Relaxed structures: P4/mbm YB4(110) on Pm-3m PrMg(100)

2 cells of YB4(110) on 5 of PrMg(100), with [001] along [010]; the film is strained by −2.6% and −2.6% in the plane and +1.1% along its normal. The learned potential PET-MAD placed the film on the substrate, for up to three pairs of terminations. DFT then relaxed up to 6 Å on each side of the interface, with the rest of the substrate held and the rest of the film rigid, and the same atoms of each slab alone.

The interface (96 B, 15 Mg, 15 Pr and 24 Y atoms), relaxed in r2SCAN+rVV10:
150
Lattice="3.9095 0 0 0 19.5472 0 0 0 40.32" pbc="T T F"
Mg 1.957 1.947 7.374
Mg 1.957 5.856 7.374
Mg 1.957 9.766 7.374
Mg 1.957 13.675 7.374
Mg 1.957 17.585 7.374
Pr 0 3.906 9.408
Pr 0 7.815 9.408
Pr 0 11.725 9.408
Pr 0 15.634 9.408
Pr 0 19.544 9.408
Mg 1.955 1.95 11.428
Mg 1.955 5.86 11.428
Mg 1.955 9.769 11.428
Mg 1.955 13.678 11.428
Mg 1.955 17.588 11.428
Pr 3.903 7.671 13.203
Pr 3.903 15.776 13.203
Pr 0.02 11.724 13.295
Pr 0.031 3.936 13.793
Pr 0.032 19.513 13.795
Mg 1.908 9.533 14.837
Mg 1.908 13.914 14.837
Mg 2.021 6.436 15.603
Mg 2.021 17.013 15.601
Pr 2.313 11.724 17.013
Mg 2.073 1.948 17.175
Pr 0.114 4.876 17.737
Pr 0.13 8.6 17.688
Pr 0.13 14.846 17.688
Pr 0.114 18.569 17.738
B 2.068 6.802 18.727
B 2.068 16.644 18.728
B 2.096 9.976 19.23
B 2.096 13.47 19.23
B 2.076 0.247 19.261
B 2.076 3.652 19.261
B 2.076 5.413 19.63
B 2.089 8.209 19.627
B 2.089 15.237 19.628
B 2.076 18.033 19.631
Y 0.122 1.949 19.878
Y 0.147 11.723 19.874
B 0.933 9.278 20.33
B 3.252 9.274 20.332
B 0.933 14.168 20.33
B 3.251 14.172 20.333
B 0.918 4.36 20.354
B 3.237 4.361 20.352
B 0.918 19.086 20.354
B 3.237 19.085 20.352
Y 0.131 6.82 20.95
Y 0.131 16.626 20.95
B 2.079 0.564 21.089
B 2.079 3.334 21.089
B 2.094 10.312 21.062
B 2.093 13.134 21.062
B 2.08 5.054 21.438
B 2.09 8.595 21.431
B 2.09 14.851 21.431
B 2.08 18.392 21.438
B 2.081 1.949 22.043
B 2.088 11.723 22.008
Y 0.127 0.129 22.881
Y 0.127 3.769 22.881
B 2.083 5.972 22.89
B 2.084 7.694 22.89
Y 0.135 9.892 22.87
Y 0.134 13.553 22.87
B 2.083 15.752 22.89
B 2.084 17.474 22.89
B 2.082 1.949 23.776
B 2.087 11.723 23.758
B 2.084 5.061 24.338
B 2.085 8.611 24.34
B 2.084 14.834 24.338
B 2.085 18.385 24.34
B 2.085 0.557 24.727
B 2.084 3.342 24.726
Y 0.13 6.837 24.735
B 2.085 10.33 24.727
B 2.084 13.115 24.726
Y 0.13 16.611 24.735
B 0.925 4.393 25.426
B 3.243 4.393 25.426
B 0.926 9.28 25.426
B 3.245 9.28 25.426
B 0.925 14.166 25.426
B 3.243 14.166 25.426
B 0.926 19.053 25.426
B 3.245 19.053 25.426
Y 0.13 1.95 26.118
B 2.085 5.442 26.126
B 2.084 8.23 26.127
Y 0.13 11.724 26.118
B 2.085 15.216 26.126
B 2.084 18.004 26.127
B 2.086 0.174 26.514
B 2.084 3.725 26.514
B 2.086 9.947 26.514
B 2.084 13.499 26.514
B 2.084 6.836 27.089
B 2.084 16.61 27.089
B 2.083 1.071 27.964
B 2.086 2.829 27.963
Y 0.131 5.054 27.963
Y 0.129 8.62 27.965
B 2.083 10.844 27.964
B 2.086 12.602 27.963
Y 0.131 14.827 27.963
Y 0.129 18.394 27.965
B 2.085 6.837 28.841
B 2.085 16.61 28.841
B 2.084 0.18 29.406
B 2.086 3.72 29.407
B 2.084 9.953 29.406
B 2.086 13.494 29.407
Y 0.134 1.952 29.839
B 2.086 5.439 29.776
B 2.084 8.237 29.777
Y 0.134 11.725 29.839
B 2.086 15.212 29.776
B 2.084 18.01 29.777
B 0.922 4.392 30.486
B 3.25 4.391 30.486
B 0.92 9.283 30.487
B 3.247 9.284 30.487
B 0.922 14.166 30.486
B 3.25 14.165 30.486
B 0.92 19.056 30.487
B 3.247 19.058 30.487
Y 0.13 6.836 31.136
Y 0.13 16.61 31.136
B 2.083 0.577 31.212
B 2.084 3.324 31.212
B 2.083 10.351 31.212
B 2.084 13.098 31.212
B 2.084 5.039 31.602
B 2.081 8.634 31.602
B 2.084 14.813 31.602
B 2.081 18.408 31.602
B 2.061 1.95 32.168
B 2.061 11.724 32.168
Y 0.13 0.084 32.896
Y 0.134 3.823 32.898
B 2.081 6.051 32.895
B 2.079 7.624 32.899
Y 0.13 9.857 32.896
Y 0.134 13.597 32.898
B 2.081 15.824 32.895
B 2.079 17.398 32.899

The strained slab of P4/mbm YB4(110) alone (96 B and 24 Y atoms), relaxed in r2SCAN+rVV10:
120
Lattice="3.9095 0 0 0 19.5472 0 0 0 26.88" pbc="T T F"
B 2.092 6.836 6.566
B 2.092 16.61 6.566
B 2.092 0.269 6.705
Y 0.138 1.95 6.71
B 2.092 3.63 6.706
B 2.092 10.042 6.705
Y 0.138 11.723 6.711
B 2.092 13.404 6.706
B 2.092 5.34 7.034
B 2.092 8.332 7.034
B 2.092 15.114 7.034
B 2.092 18.105 7.034
B 0.929 4.296 7.747
B 3.254 4.296 7.747
B 0.93 9.377 7.747
B 3.254 9.377 7.747
B 0.929 14.07 7.747
B 3.254 14.07 7.747
B 0.93 19.15 7.747
B 3.254 19.151 7.747
B 2.092 0.593 8.521
B 2.092 3.306 8.522
Y 0.137 6.837 8.479
B 2.092 10.367 8.521
B 2.092 13.08 8.522
Y 0.137 16.61 8.479
B 2.092 5.022 8.849
B 2.092 8.651 8.849
B 2.092 14.796 8.849
B 2.092 18.425 8.849
B 2.092 1.95 9.508
B 2.092 11.723 9.508
Y 0.137 0.16 10.312
Y 0.137 3.74 10.312
B 2.092 5.966 10.301
B 2.092 7.707 10.301
Y 0.138 9.933 10.312
Y 0.137 13.514 10.312
B 2.092 15.74 10.301
B 2.092 17.481 10.301
B 2.092 1.949 11.204
B 2.092 11.723 11.204
B 2.091 5.061 11.767
B 2.093 8.612 11.768
B 2.091 14.835 11.767
B 2.093 18.385 11.768
B 2.092 0.557 12.156
B 2.091 3.342 12.155
Y 0.138 6.838 12.164
B 2.092 10.331 12.156
B 2.091 13.116 12.155
Y 0.138 16.611 12.164
B 0.932 4.393 12.855
B 3.25 4.393 12.855
B 0.933 9.28 12.855
B 3.252 9.28 12.855
B 0.932 14.167 12.855
B 3.25 14.167 12.855
B 0.933 19.054 12.855
B 3.252 19.053 12.855
Y 0.138 1.95 13.547
Y 0.138 11.724 13.547
B 2.092 5.442 13.555
B 2.092 8.23 13.556
B 2.092 15.216 13.555
B 2.092 18.004 13.556
B 2.093 0.174 13.943
B 2.091 3.726 13.943
B 2.093 9.948 13.943
B 2.091 13.499 13.943
B 2.091 6.836 14.518
B 2.091 16.61 14.518
B 2.09 1.071 15.393
B 2.093 2.829 15.392
Y 0.138 5.054 15.392
Y 0.136 8.62 15.393
B 2.09 10.845 15.393
B 2.093 12.602 15.392
Y 0.138 14.828 15.392
Y 0.136 18.394 15.393
B 2.092 6.837 16.27
B 2.092 16.611 16.27
B 2.091 0.18 16.835
B 2.093 3.721 16.836
B 2.091 9.954 16.835
B 2.093 13.494 16.836
B 2.093 5.439 17.205
B 2.091 8.237 17.206
B 2.093 15.213 17.205
B 2.091 18.011 17.206
Y 0.141 1.952 17.268
Y 0.141 11.725 17.268
B 0.929 4.392 17.916
B 3.257 4.391 17.915
B 0.927 9.283 17.916
B 3.255 9.285 17.916
B 0.929 14.166 17.916
B 3.257 14.165 17.915
B 0.927 19.057 17.916
B 3.255 19.058 17.916
B 2.09 0.578 18.641
B 2.092 3.324 18.641
Y 0.137 6.837 18.565
B 2.09 10.351 18.641
B 2.092 13.098 18.641
Y 0.137 16.61 18.565
B 2.092 5.04 19.031
B 2.088 8.635 19.032
B 2.092 14.813 19.031
B 2.088 18.408 19.032
B 2.068 1.951 19.597
B 2.068 11.724 19.597
Y 0.137 0.084 20.325
Y 0.141 3.823 20.327
B 2.088 6.051 20.324
B 2.086 7.625 20.328
Y 0.137 9.857 20.325
Y 0.141 13.597 20.327
B 2.088 15.825 20.324
B 2.086 17.398 20.328

The interface (96 B, 15 Mg, 15 Pr and 24 Y atoms), relaxed in r2SCAN+rVV10:
150
Lattice="3.9095 0 0 0 19.5472 0 0 0 38.4" pbc="T T F"
Pr 3.906 -0.002 6.789
Pr 3.906 3.908 6.789
Pr 3.906 7.817 6.789
Pr 3.906 11.727 6.789
Pr 3.906 15.636 6.789
Mg 1.954 1.954 8.67
Mg 1.954 5.864 8.67
Mg 1.954 9.773 8.67
Mg 1.954 13.683 8.67
Mg 1.954 17.592 8.67
Pr 3.905 0.001 10.674
Pr 3.905 3.911 10.674
Pr 3.905 7.82 10.674
Pr 3.905 11.729 10.674
Pr 3.905 15.639 10.674
Mg 1.944 1.948 12.416
Mg 1.944 13.692 12.416
Mg 2.002 17.594 12.535
Mg 1.893 5.954 12.959
Mg 1.893 9.687 12.959
Pr 0.064 0.089 14.313
Pr 0.065 15.552 14.314
Pr 3.821 3.581 14.499
Pr 3.821 12.06 14.499
Pr 3.759 7.82 15.442
Mg 3.266 17.594 16.3
Mg 1.826 1.643 16.686
Mg 1.827 13.998 16.686
Mg 1.796 4.941 16.777
Mg 1.795 10.699 16.777
B 3.744 2.994 17.347
B 3.745 12.647 17.347
B 3.709 6.124 17.939
B 3.709 9.517 17.939
B 3.635 15.825 17.889
B 3.635 19.363 17.889
B 3.672 1.595 18.285
B 3.712 4.343 18.314
B 3.712 11.298 18.314
B 3.672 14.046 18.285
Y 1.752 7.821 18.492
Y 1.623 17.594 18.572
B 0.896 0.511 18.964
B 2.49 0.527 18.966
B 0.946 5.399 19.031
B 2.549 5.397 19.025
B 0.946 10.242 19.031
B 2.549 10.244 19.025
B 0.896 15.13 18.965
B 2.49 15.114 18.966
Y 1.718 2.95 19.717
B 3.697 6.438 19.744
B 3.697 9.204 19.744
Y 1.718 12.691 19.717
B 3.637 16.175 19.699
B 3.637 19.014 19.698
B 3.655 1.183 20.083
B 3.694 4.708 20.114
B 3.694 10.933 20.114
B 3.656 14.458 20.084
B 3.684 7.821 20.706
B 3.644 17.594 20.652
B 3.671 2.069 21.557
B 3.675 3.799 21.566
Y 1.728 6.015 21.592
Y 1.727 9.626 21.592
B 3.675 11.842 21.566
B 3.671 13.572 21.557
Y 1.702 15.774 21.572
Y 1.702 19.415 21.572
B 3.678 7.82 22.441
B 3.661 17.594 22.419
B 3.669 1.158 23.01
B 3.671 4.709 23.012
B 3.669 10.932 23.01
B 3.671 14.483 23.012
Y 1.716 2.935 23.407
B 3.671 6.428 23.399
B 3.67 9.213 23.398
Y 1.716 12.708 23.407
B 3.671 16.201 23.399
B 3.67 18.987 23.398
B 0.919 0.49 24.098
B 2.51 0.49 24.098
B 0.921 5.377 24.098
B 2.511 5.377 24.099
B 0.919 10.264 24.098
B 2.51 10.264 24.098
B 0.921 15.151 24.098
B 2.511 15.151 24.099
B 3.671 1.54 24.798
B 3.67 4.328 24.799
Y 1.716 7.821 24.79
B 3.671 11.313 24.798
B 3.67 14.101 24.799
Y 1.716 17.595 24.79
B 3.671 6.045 25.186
B 3.669 9.597 25.186
B 3.671 15.819 25.186
B 3.669 19.37 25.186
B 3.67 2.933 25.761
B 3.67 12.707 25.761
Y 1.716 1.151 26.635
Y 1.714 4.718 26.637
B 3.669 6.942 26.636
B 3.671 8.7 26.636
Y 1.716 10.925 26.635
Y 1.714 14.491 26.637
B 3.669 16.715 26.636
B 3.671 18.473 26.636
B 3.67 2.934 27.513
B 3.67 12.708 27.513
B 3.669 6.051 28.078
B 3.672 9.592 28.079
B 3.669 15.825 28.078
B 3.672 19.365 28.079
B 3.671 1.536 28.448
B 3.669 4.334 28.45
B 3.671 11.31 28.448
B 3.669 14.108 28.45
Y 1.719 7.823 28.511
Y 1.719 17.596 28.511
B 0.926 0.488 29.159
B 2.507 0.49 29.159
B 0.923 5.382 29.159
B 2.505 5.38 29.159
B 0.926 10.262 29.159
B 2.507 10.263 29.159
B 0.923 15.156 29.159
B 2.505 15.154 29.159
Y 1.715 2.934 29.808
Y 1.715 12.708 29.808
B 3.668 6.448 29.884
B 3.67 9.195 29.884
B 3.668 16.222 29.884
B 3.67 18.969 29.884
B 3.67 1.137 30.274
B 3.667 4.732 30.275
B 3.67 10.91 30.274
B 3.667 14.506 30.275
B 3.646 7.822 30.84
B 3.646 17.595 30.84
B 3.667 2.148 31.567
B 3.664 3.722 31.571
Y 1.715 5.955 31.568
Y 1.719 9.694 31.57
B 3.667 11.922 31.567
B 3.664 13.495 31.571
Y 1.715 15.728 31.568
Y 1.719 19.468 31.57
